Relaxed structures: Pm-3m TiRu(100) on Fm-3m TaN(100)

5 cells of TiRu(100) on 5 of TaN(100), with [01-2] along [01-3]; the film is strained by +1.3% and +1.3% in the plane and −0.2% along its normal. The learned potential PET-MAD placed the film on the substrate, for up to three pairs of terminations. DFT then relaxed up to 6 Å on each side of the interface, with the rest of the substrate held and the rest of the film rigid, and the same atoms of each slab alone.

The interface (30 N, 20 Ru, 30 Ta and 20 Ti atoms), relaxed in r2SCAN+rVV10:
100
Lattice="3.1032 6.2063 0 -6.2063 3.1032 0 0 0 38.4" pbc="T T F"
N -3.381 3.003 7.133
N -0.277 3.003 7.133
N -3.381 6.106 7.133
N -0.277 6.106 7.133
N 2.826 6.106 7.133
Ta -1.831 1.448 7.494
Ta -4.934 4.551 7.494
Ta -1.831 4.551 7.494
Ta 1.272 4.551 7.494
Ta -1.831 7.654 7.494
Ta -3.341 3.025 9.419
Ta -0.238 3.025 9.419
Ta -3.341 6.128 9.419
Ta -0.238 6.128 9.419
Ta 2.865 6.128 9.419
N -1.789 1.476 9.67
N -4.892 4.58 9.67
N -1.789 4.58 9.67
N 1.314 4.58 9.67
N -1.789 7.683 9.67
N -3.404 3.011 11.674
N -0.301 3.011 11.674
N -3.404 6.114 11.674
N -0.301 6.114 11.674
N 2.802 6.114 11.674
Ta -1.844 1.462 11.885
Ta -4.947 4.565 11.885
Ta -1.844 4.565 11.885
Ta 1.259 4.565 11.885
Ta -1.844 7.668 11.885
Ta 2.928 6.126 13.837
Ta -0.065 3.029 13.896
Ta -3.53 6.12 13.885
Ta -0.196 6.283 13.891
N -1.602 1.522 14.032
Ta -3.329 2.921 14.033
N -1.781 4.591 13.974
N -1.926 7.573 14.045
N -4.866 4.441 14.214
N 1.298 4.744 14.174
Ta -1.959 1.51 16.111
N -0.334 3.009 16.147
Ta -1.862 4.532 16.145
N -3.216 6.171 16.079
Ta -1.619 7.728 16.129
N -0.235 6.061 16.204
Ta 1.336 4.449 16.283
N 2.851 6.149 16.255
N -3.409 3.139 16.376
Ta -4.903 4.732 16.353
N -1.825 1.476 18.186
N -1.762 4.626 18.203
N -1.825 7.73 18.191
Ta -3.46 6.2 18.398
N 1.188 4.668 18.49
Ta 2.834 6.107 18.5
Ta -0.22 3.025 18.614
N -4.891 4.517 18.575
Ta -0.336 6.207 18.779
Ta -3.233 3.079 18.956
Ru 1.456 5.009 20.644
Ru -5.26 3.861 20.695
Ru -2.791 5.573 20.832
Ru -1.082 3.176 20.888
Ru -0.339 7.549 20.884
Ti -1.283 0.985 22.14
Ti 1.215 2.882 22.137
Ti -2.555 7.827 22.085
Ti -0.666 5.326 22.189
Ti -3.191 3.503 22.251
Ru -5.332 3.791 23.729
Ru 1.505 5.033 23.718
Ru -0.974 3.178 23.793
Ru -2.85 5.658 23.771
Ru -0.364 7.515 23.787
Ti -1.29 1 25.215
Ti 1.19 2.864 25.216
Ti -3.156 3.479 25.248
Ti -0.669 5.346 25.233
Ti -2.533 7.826 25.204
Ru -0.981 3.171 26.775
Ru -5.326 3.791 26.775
Ru 1.501 5.033 26.775
Ru -2.843 5.653 26.775
Ru -0.361 7.515 26.775
Ti -1.292 1.001 28.269
Ti 1.19 2.863 28.269
Ti -3.154 3.483 28.269
Ti -0.671 5.345 28.269
Ti -2.533 7.828 28.269
Ru -0.982 3.166 29.863
Ru -5.326 3.786 29.863
Ru 1.5 5.028 29.863
Ru -2.844 5.648 29.863
Ru -0.362 7.51 29.863
Ti -1.291 0.998 31.231
Ti 1.192 2.86 31.231
Ti -3.153 3.481 31.231
Ti -0.67 5.343 31.231
Ti -2.532 7.825 31.231

The strained slab of Pm-3m TiRu(100) alone (20 Ru and 20 Ti atoms), relaxed in r2SCAN+rVV10:
40
Lattice="3.1032 6.2063 0 -6.2063 3.1032 0 0 0 24" pbc="T T F"
Ru -1.039 3.155 6.84
Ru -5.384 3.776 6.84
Ru 1.443 5.017 6.84
Ru -2.901 5.638 6.84
Ru -0.419 7.5 6.84
Ti -1.352 0.983 8.058
Ti 1.131 2.845 8.058
Ti -3.214 3.466 8.058
Ti -0.731 5.327 8.058
Ti -2.593 7.81 8.058
Ru -1.041 3.156 9.717
Ru -5.385 3.777 9.717
Ru 1.442 5.018 9.717
Ru -2.902 5.638 9.717
Ru -0.42 7.5 9.717
Ti -1.351 0.984 11.131
Ti 1.131 2.846 11.131
Ti -3.213 3.467 11.131
Ti -0.731 5.328 11.131
Ti -2.592 7.811 11.131
Ru -1.041 3.156 12.71
Ru -5.386 3.777 12.71
Ru 1.441 5.018 12.71
Ru -2.903 5.639 12.71
Ru -0.421 7.501 12.71
Ti -1.352 0.986 14.204
Ti 1.131 2.848 14.204
Ti -3.214 3.469 14.204
Ti -0.731 5.331 14.204
Ti -2.593 7.813 14.204
Ru -1.042 3.151 15.798
Ru -5.386 3.772 15.798
Ru 1.44 5.013 15.798
Ru -2.904 5.634 15.798
Ru -0.421 7.496 15.798
Ti -1.351 0.984 17.167
Ti 1.132 2.846 17.167
Ti -3.213 3.467 17.167
Ti -0.73 5.328 17.167
Ti -2.592 7.811 17.167

The interface (30 N, 20 Ru, 30 Ta and 20 Ti atoms), relaxed in r2SCAN+rVV10:
100
Lattice="3.1032 6.2063 0 -6.2063 3.1032 0 0 0 38.4" pbc="T T F"
N -3.381 3.003 7.145
N -0.277 3.003 7.145
N -3.381 6.106 7.145
N -0.277 6.106 7.145
N 2.826 6.106 7.145
Ta -1.831 1.448 7.506
Ta -4.934 4.551 7.506
Ta -1.831 4.551 7.506
Ta 1.272 4.551 7.506
Ta -1.831 7.654 7.506
Ta -3.341 3.025 9.432
Ta -0.238 3.025 9.432
Ta -3.341 6.128 9.432
Ta -0.238 6.128 9.432
Ta 2.865 6.128 9.432
N -1.789 1.476 9.683
N -4.892 4.58 9.683
N -1.789 4.58 9.683
N 1.314 4.58 9.683
N -1.789 7.683 9.683
N -3.404 3.011 11.687
N -0.301 3.011 11.687
N -3.404 6.114 11.687
N -0.301 6.114 11.687
N 2.802 6.114 11.687
Ta -1.844 1.462 11.898
Ta -4.947 4.565 11.898
Ta -1.844 4.565 11.898
Ta 1.259 4.565 11.898
Ta -1.844 7.668 11.898
Ta 0.024 0.089 13.883
Ta -3.085 3.172 13.879
Ta 0.019 3.176 13.887
Ta -3.07 6.274 13.884
Ta 0.01 6.294 13.884
N 1.558 4.729 14.156
N -1.549 1.611 14.26
N -4.662 4.734 14.269
N -1.545 4.726 14.262
N -1.564 7.827 14.266
N -3.141 3.152 15.971
N -0.02 3.148 16.188
N -0.039 6.216 16.19
N 3.016 6.237 16.203
N -3.161 6.289 16.195
Ta 1.474 4.681 16.364
Ta -1.633 1.631 16.484
Ta -4.676 4.655 16.488
Ta -1.65 4.662 16.486
Ta -1.571 7.827 16.483
Ta -0.161 3.088 18.448
Ta -6.106 3.209 18.448
N 1.523 4.707 18.374
Ta -0.093 6.383 18.444
Ta -3.078 6.12 18.452
Ta -3.14 3.139 18.664
N -1.585 1.504 18.865
N -1.494 4.697 18.867
N -4.684 4.792 18.879
N -1.677 7.804 18.871
Ti -1.443 0.722 20.828
Ti -0.702 4.854 20.827
Ti -4.847 5.595 20.837
Ti -2.465 7.651 20.836
Ti -3.141 3.162 21.377
Ru -0.923 2.826 22.441
Ru -5.363 3.49 22.438
Ru 1.512 4.708 22.353
Ru -2.809 5.381 22.44
Ru -0.37 7.146 22.44
Ti -1.294 0.664 23.968
Ti 1.217 2.548 23.97
Ti -0.647 5.005 23.968
Ti -2.532 7.517 23.97
Ti -3.142 3.158 24.099
Ru 1.514 4.71 25.449
Ru -0.96 2.844 25.464
Ru -5.321 3.471 25.463
Ru -2.827 5.339 25.463
Ru -0.351 7.184 25.463
Ti -1.279 0.675 27.037
Ti 1.203 2.537 27.037
Ti -3.141 3.158 27.037
Ti -0.659 5.02 27.037
Ti -2.521 7.502 27.037
Ru -0.966 2.847 28.488
Ru -5.311 3.467 28.488
Ru 1.516 4.709 28.488
Ru -2.828 5.329 28.488
Ru -0.346 7.191 28.488
Ti -1.278 0.672 30.139
Ti 1.204 2.534 30.139
Ti -3.14 3.154 30.139
Ti -0.658 5.016 30.139
Ti -2.519 7.499 30.139
Ru -0.965 2.846 31.347
Ru -5.309 3.467 31.347
Ru 1.518 4.708 31.347
Ru -2.826 5.329 31.347
Ru -0.344 7.191 31.347

The strained slab of Pm-3m TiRu(100) alone (20 Ru and 20 Ti atoms), relaxed in r2SCAN+rVV10:
40
Lattice="3.1032 6.2063 0 -6.2063 3.1032 0 0 0 24" pbc="T T F"
Ti 1.03 2.441 6.844
Ti -3.314 3.061 6.844
Ti -0.832 4.923 6.844
Ti 1.651 6.785 6.844
Ti -2.693 7.406 6.844
Ru -1.142 2.751 8.192
Ru -5.487 3.372 8.192
Ru 1.34 4.613 8.192
Ru -3.004 5.234 8.192
Ru -0.522 7.096 8.192
Ti 1.029 2.441 9.83
Ti -3.315 3.062 9.83
Ti -0.832 4.924 9.83
Ti 1.65 6.786 9.83
Ti -2.694 7.406 9.83
Ru -1.142 2.752 11.263
Ru -5.487 3.372 11.263
Ru 1.34 4.613 11.263
Ru -3.004 5.234 11.263
Ru -0.522 7.096 11.263
Ti 1.029 2.442 12.855
Ti -3.315 3.063 12.855
Ti -0.833 4.925 12.855
Ti 1.65 6.786 12.855
Ti -2.695 7.407 12.855
Ru -1.141 2.752 14.305
Ru -5.485 3.372 14.305
Ru 1.342 4.614 14.305
Ru -3.002 5.234 14.305
Ru -0.52 7.096 14.305
Ti 1.03 2.438 15.956
Ti -3.314 3.059 15.956
Ti -0.832 4.921 15.956
Ti 1.651 6.783 15.956
Ti -2.694 7.403 15.956
Ru -1.139 2.751 17.164
Ru -5.483 3.372 17.164
Ru 1.344 4.613 17.164
Ru -3.001 5.234 17.164
Ru -0.518 7.096 17.164
